Relaxed point defects in W4S8Br4F2Hf3N6Zr3 (P3)

Each is one defect in a periodic cell, named by the atoms that it adds and removes. Nearby atoms may have rearranged, and its site needn't be the most stable one. Unless it was free, the lattice is the bulk crystal's, which may come from another functional.

P in place of one S atom (Br28F14Hf21N42PS55W28Zr21, charge -1), relaxed in r2SCAN+rVV10:
210
Lattice="0 0 16.1566 15.6691 -5.4279 0 12.5353 10.8558 0" pbc="T T T"
S 12.533 -3.621 1.57
S 15.663 -3.627 1.566
S 4.71 -0.902 1.566
S 7.838 -0.905 1.562
S 10.97 -0.905 1.561
S 14.103 -0.904 1.563
S 17.24 -0.894 1.566
S 20.361 -0.895 1.566
S 3.132 1.811 1.582
S 6.271 1.801 1.566
S 9.403 1.808 1.571
S 12.535 1.81 1.56
S 15.669 1.815 1.571
S 18.8 1.816 1.562
S 21.931 1.813 1.571
S 7.831 4.523 1.563
S 10.966 4.523 1.561
S 14.1 4.526 1.561
S 17.235 4.529 1.561
S 20.367 4.527 1.56
S 23.5 4.523 1.56
S 26.631 4.521 1.562
S 9.396 7.236 1.561
S 12.529 7.237 1.57
S 15.667 7.241 1.563
S 18.805 7.24 1.571
S 21.938 7.238 1.56
S 14.09 9.953 1.566
Br 9.397 -1.814 4.802
Br 15.661 -1.809 4.804
Br 6.263 -0.004 4.805
Br 12.528 -0.001 4.802
Br 18.797 0.002 4.806
Br 6.265 3.615 4.803
Br 12.53 3.615 4.8
Br 18.798 3.617 4.801
Br 25.063 3.615 4.802
Br 9.397 5.427 4.802
Br 15.664 5.423 4.802
Br 21.931 5.427 4.803
Br 28.196 5.424 4.805
Br 15.664 9.04 4.804
F 12.533 -3.62 5.656
F 3.131 1.809 5.658
F 9.4 1.808 5.656
F 15.667 1.809 5.655
F 21.934 1.809 5.656
F 12.533 7.236 5.655
F 18.801 7.236 5.656
Hf 14.579 -3.621 6.787
Hf 11.51 -1.849 6.788
Hf 17.777 -1.848 6.788
Hf 2.107 0.035 6.787
Hf 8.375 0.035 6.788
Hf 14.644 0.035 6.787
Hf 20.91 0.035 6.788
Hf 5.177 1.807 6.788
Hf 11.445 1.807 6.787
Hf 17.713 1.807 6.788
Hf 23.979 1.807 6.788
Hf 8.375 3.579 6.787
Hf 14.644 3.579 6.787
Hf 20.911 3.579 6.789
Hf 11.509 5.463 6.787
Hf 17.777 5.464 6.789
Hf 24.045 5.463 6.789
Hf 14.578 7.235 6.787
Hf 20.846 7.236 6.789
Hf 11.51 9.007 6.788
Hf 17.777 9.008 6.788
N 16.685 -3.62 7.202
N 7.323 -1.789 7.202
N 13.59 -1.788 7.202
N 19.858 -1.788 7.202
N 4.188 -0.024 7.203
N 10.456 -0.024 7.201
N 16.723 -0.023 7.202
N 7.285 1.808 7.202
N 13.551 1.808 7.201
N 19.819 1.808 7.203
N 10.457 3.639 7.2
N 16.724 3.64 7.201
N 22.991 3.64 7.203
N 7.322 5.404 7.202
N 13.59 5.403 7.201
N 19.858 5.405 7.203
N 26.125 5.404 7.202
N 10.417 7.235 7.201
N 16.685 7.235 7.202
N 22.953 7.235 7.203
N 13.59 9.066 7.202
N 14.639 -3.621 8.904
N 5.211 -1.796 8.904
N 11.479 -1.796 8.905
N 17.746 -1.795 8.903
N 2.076 -0.019 8.903
N 8.346 -0.018 8.905
N 14.612 -0.017 8.904
N 20.88 -0.017 8.904
N 5.239 1.807 8.903
N 11.506 1.807 8.904
N 17.773 1.808 8.905
N 8.346 3.632 8.904
N 14.613 3.632 8.904
N 20.88 3.632 8.906
N 11.479 5.41 8.904
N 17.746 5.411 8.905
N 24.014 5.41 8.906
N 8.372 7.235 8.905
N 14.639 7.234 8.904
N 20.907 7.235 8.906
N 11.478 9.059 8.904
Zr 10.485 -3.62 9.358
Zr 16.753 -3.62 9.359
Zr 7.288 -1.845 9.358
Zr 13.558 -1.846 9.357
Zr 4.154 0.035 9.359
Zr 10.423 0.034 9.357
Zr 16.69 0.034 9.358
Zr 7.35 1.807 9.358
Zr 13.618 1.807 9.356
Zr 19.885 1.806 9.358
Zr 4.155 3.581 9.358
Zr 10.423 3.582 9.356
Zr 16.691 3.582 9.357
Zr 22.958 3.582 9.358
Zr 7.288 5.46 9.358
Zr 13.557 5.462 9.356
Zr 19.824 5.462 9.358
Zr 26.094 5.462 9.358
Zr 10.484 7.235 9.357
Zr 16.751 7.237 9.358
Zr 13.557 9.01 9.358
F 12.532 -3.621 10.511
F 3.13 1.807 10.498
F 9.4 1.807 10.51
F 15.665 1.808 10.51
F 21.934 1.807 10.511
F 12.532 7.233 10.51
F 18.799 7.235 10.511
Br 15.66 -1.814 11.348
Br 6.261 -0.006 11.346
Br 18.796 -0.003 11.346
Br 6.262 3.614 11.348
Br 15.662 9.04 11.348
Br 12.527 10.85 11.347
Br 9.397 -1.815 11.353
Br 12.528 -0.004 11.35
Br 12.529 3.614 11.352
Br 18.796 3.616 11.354
Br 25.063 3.613 11.353
Br 9.395 5.422 11.351
Br 15.662 5.422 11.351
Br 21.93 5.424 11.352
P 3.132 1.811 14.501
S 12.538 -3.619 14.566
S 15.678 -3.617 14.579
S 4.694 -0.895 14.579
S 7.836 -0.903 14.575
S 10.971 -0.905 14.574
S 14.107 -0.906 14.58
S 17.239 -0.912 14.579
S 20.363 -0.913 14.579
S 6.256 1.811 14.579
S 9.398 1.809 14.567
S 12.535 1.809 14.575
S 15.67 1.81 14.567
S 18.8 1.813 14.575
S 21.931 1.807 14.567
S 7.827 4.521 14.58
S 10.965 4.524 14.575
S 14.101 4.527 14.575
S 17.234 4.529 14.575
S 20.367 4.527 14.574
S 23.5 4.522 14.574
S 26.634 4.522 14.575
S 9.396 7.235 14.575
S 12.533 7.241 14.567
S 15.667 7.245 14.58
S 18.801 7.244 14.567
S 21.937 7.238 14.574
S 14.106 9.961 14.579
W 7.835 -2.714 16.146
W 10.971 -2.716 16.145
W 6.272 -0.002 16.148
W 9.403 0 16.146
W 12.537 -0.001 16.147
W 18.8 0.007 16.148
W 10.965 2.712 16.146
W 14.103 2.715 16.146
W 17.233 2.718 16.146
W 20.368 2.717 16.146
W 23.497 2.713 16.146
W 9.396 5.426 16.147
W 12.532 5.431 16.146
W 15.667 5.432 16.147
W 18.801 5.434 16.145
W 21.935 5.429 16.145
W 25.067 5.428 16.146
W 28.197 5.426 16.148
W 10.964 8.14 16.146
W 14.101 -2.717 16.151
W 17.247 -2.72 16.151
W 3.131 0.016 16.151
W 15.67 0.004 16.151
W 21.931 0.003 16.151
W 4.686 2.707 16.15
W 7.833 2.711 16.151
W 14.096 8.144 16.151
W 17.237 8.145 16.151

P in place of one S atom (Br28F14Hf21N42PS55W28Zr21, atomic moments summing to 0.8 μB), relaxed in r2SCAN+rVV10:
210
Lattice="0 0 16.1566 15.6691 -5.4279 0 12.5353 10.8558 0" pbc="T T T"
S 12.529 -3.623 1.573
S 15.658 -3.63 1.557
S 4.714 -0.904 1.556
S 7.841 -0.908 1.563
S 10.972 -0.906 1.566
S 14.103 -0.904 1.564
S 17.24 -0.889 1.556
S 20.36 -0.89 1.557
S 3.132 1.811 1.561
S 6.275 1.797 1.557
S 9.406 1.806 1.572
S 12.536 1.81 1.566
S 15.667 1.82 1.572
S 18.8 1.82 1.563
S 21.932 1.816 1.572
S 7.83 4.521 1.564
S 10.964 4.522 1.566
S 14.098 4.528 1.566
S 17.233 4.531 1.566
S 20.368 4.528 1.566
S 23.498 4.522 1.566
S 26.627 4.519 1.563
S 9.393 7.234 1.566
S 12.524 7.235 1.572
S 15.665 7.242 1.564
S 18.807 7.238 1.572
S 21.938 7.236 1.566
S 14.083 9.951 1.556
Br 9.403 -1.812 4.795
Br 15.667 -1.81 4.795
Br 6.266 -0.002 4.798
Br 12.53 -0.001 4.798
Br 18.799 0.003 4.798
Br 6.27 3.619 4.795
Br 12.535 3.617 4.795
Br 18.803 3.618 4.795
Br 25.067 3.616 4.795
Br 9.398 5.428 4.798
Br 15.665 5.426 4.798
Br 21.933 5.428 4.798
Br 28.197 5.427 4.798
Br 15.667 9.042 4.795
F 12.534 -3.619 5.656
F 3.133 1.809 5.659
F 9.401 1.809 5.657
F 15.668 1.809 5.656
F 21.936 1.81 5.656
F 12.534 7.236 5.656
F 18.802 7.236 5.656
Hf 14.579 -3.621 6.791
Hf 11.511 -1.849 6.791
Hf 17.779 -1.848 6.79
Hf 2.109 0.036 6.791
Hf 8.377 0.036 6.791
Hf 14.645 0.036 6.79
Hf 20.913 0.037 6.79
Hf 5.178 1.808 6.79
Hf 11.446 1.807 6.791
Hf 17.713 1.808 6.791
Hf 23.981 1.808 6.791
Hf 8.377 3.579 6.79
Hf 14.645 3.579 6.791
Hf 20.913 3.579 6.791
Hf 11.511 5.464 6.791
Hf 17.778 5.464 6.791
Hf 24.046 5.464 6.791
Hf 14.579 7.235 6.791
Hf 20.847 7.236 6.791
Hf 11.511 9.007 6.791
Hf 17.779 9.007 6.79
N 16.686 -3.62 7.204
N 7.324 -1.788 7.203
N 13.592 -1.788 7.203
N 19.86 -1.787 7.203
N 4.19 -0.024 7.204
N 10.457 -0.024 7.204
N 16.725 -0.024 7.204
N 7.285 1.808 7.204
N 13.552 1.808 7.203
N 19.82 1.809 7.204
N 10.458 3.64 7.203
N 16.726 3.64 7.203
N 22.993 3.64 7.203
N 7.324 5.405 7.204
N 13.591 5.404 7.204
N 19.859 5.404 7.204
N 26.126 5.404 7.204
N 10.419 7.236 7.204
N 16.686 7.236 7.204
N 22.954 7.236 7.204
N 13.591 9.068 7.204
N 14.64 -3.621 8.909
N 5.212 -1.795 8.908
N 11.48 -1.796 8.908
N 17.748 -1.795 8.908
N 2.078 -0.018 8.908
N 8.346 -0.018 8.908
N 14.613 -0.018 8.908
N 20.881 -0.017 8.908
N 5.24 1.808 8.908
N 11.507 1.807 8.908
N 17.775 1.808 8.908
N 8.346 3.633 8.908
N 14.614 3.632 8.908
N 20.882 3.633 8.908
N 11.48 5.41 8.908
N 17.747 5.41 8.908
N 24.015 5.41 8.908
N 8.373 7.236 8.908
N 14.641 7.235 8.908
N 20.908 7.235 8.908
N 11.48 9.06 8.909
Zr 10.486 -3.62 9.359
Zr 16.754 -3.619 9.36
Zr 7.29 -1.846 9.359
Zr 13.558 -1.847 9.359
Zr 4.156 0.035 9.36
Zr 10.424 0.034 9.359
Zr 16.691 0.035 9.36
Zr 7.352 1.808 9.359
Zr 13.62 1.808 9.359
Zr 19.888 1.809 9.359
Zr 4.157 3.582 9.359
Zr 10.424 3.582 9.359
Zr 16.692 3.582 9.359
Zr 22.959 3.582 9.359
Zr 7.29 5.463 9.359
Zr 13.558 5.462 9.359
Zr 19.825 5.463 9.359
Zr 26.092 5.462 9.36
Zr 10.486 7.236 9.359
Zr 16.753 7.236 9.359
Zr 13.558 9.01 9.36
F 12.532 -3.621 10.516
F 3.132 1.808 10.512
F 9.4 1.807 10.514
F 15.667 1.807 10.515
F 21.935 1.808 10.515
F 12.533 7.234 10.515
F 18.801 7.235 10.515
Br 9.399 -1.814 11.363
Br 15.665 -1.812 11.364
Br 6.266 -0.002 11.364
Br 12.53 -0.004 11.362
Br 18.8 -0.001 11.364
Br 6.265 3.617 11.363
Br 12.532 3.615 11.363
Br 18.801 3.617 11.364
Br 25.064 3.615 11.363
Br 9.398 5.424 11.361
Br 15.665 5.423 11.362
Br 21.933 5.424 11.362
Br 15.666 9.043 11.364
Br 12.53 10.853 11.365
S 12.529 -3.622 14.569
S 15.651 -3.624 14.576
S 4.711 -0.913 14.577
S 7.848 -0.912 14.574
S 10.974 -0.907 14.578
S 14.102 -0.904 14.581
S 17.231 -0.887 14.577
S 20.369 -0.888 14.576
P 3.132 1.811 14.579
S 6.281 1.804 14.576
S 9.407 1.806 14.57
S 12.536 1.81 14.578
S 15.666 1.82 14.571
S 18.799 1.827 14.575
S 21.933 1.816 14.569
S 7.831 4.522 14.58
S 10.964 4.522 14.578
S 14.098 4.528 14.578
S 17.232 4.533 14.577
S 20.368 4.529 14.576
S 23.497 4.522 14.576
S 26.62 4.515 14.575
S 9.392 7.233 14.577
S 12.524 7.233 14.57
S 15.665 7.241 14.581
S 18.806 7.236 14.57
S 21.939 7.235 14.576
S 14.086 9.942 14.577
W 10.969 -2.717 16.15
W 17.23 -2.711 16.136
W 3.13 -0.003 16.136
W 6.281 -0.009 16.142
W 9.408 -0.002 16.149
W 18.8 0.019 16.142
W 4.702 2.717 16.137
W 10.968 2.712 16.15
W 17.232 2.725 16.149
W 20.368 2.722 16.148
W 23.497 2.714 16.149
W 18.802 5.432 16.15
W 21.934 5.428 16.15
W 25.061 5.426 16.149
W 28.186 5.42 16.142
W 10.958 8.136 16.149
W 20.374 8.138 16.149
W 14.092 -2.718 16.151
W 12.538 0 16.151
W 15.667 0.012 16.151
W 21.933 0.008 16.151
W 7.84 2.708 16.151
W 14.1 2.718 16.15
W 9.395 5.425 16.15
W 12.529 5.428 16.15
W 15.665 5.434 16.151
W 14.089 8.138 16.151
W 17.241 8.139 16.151
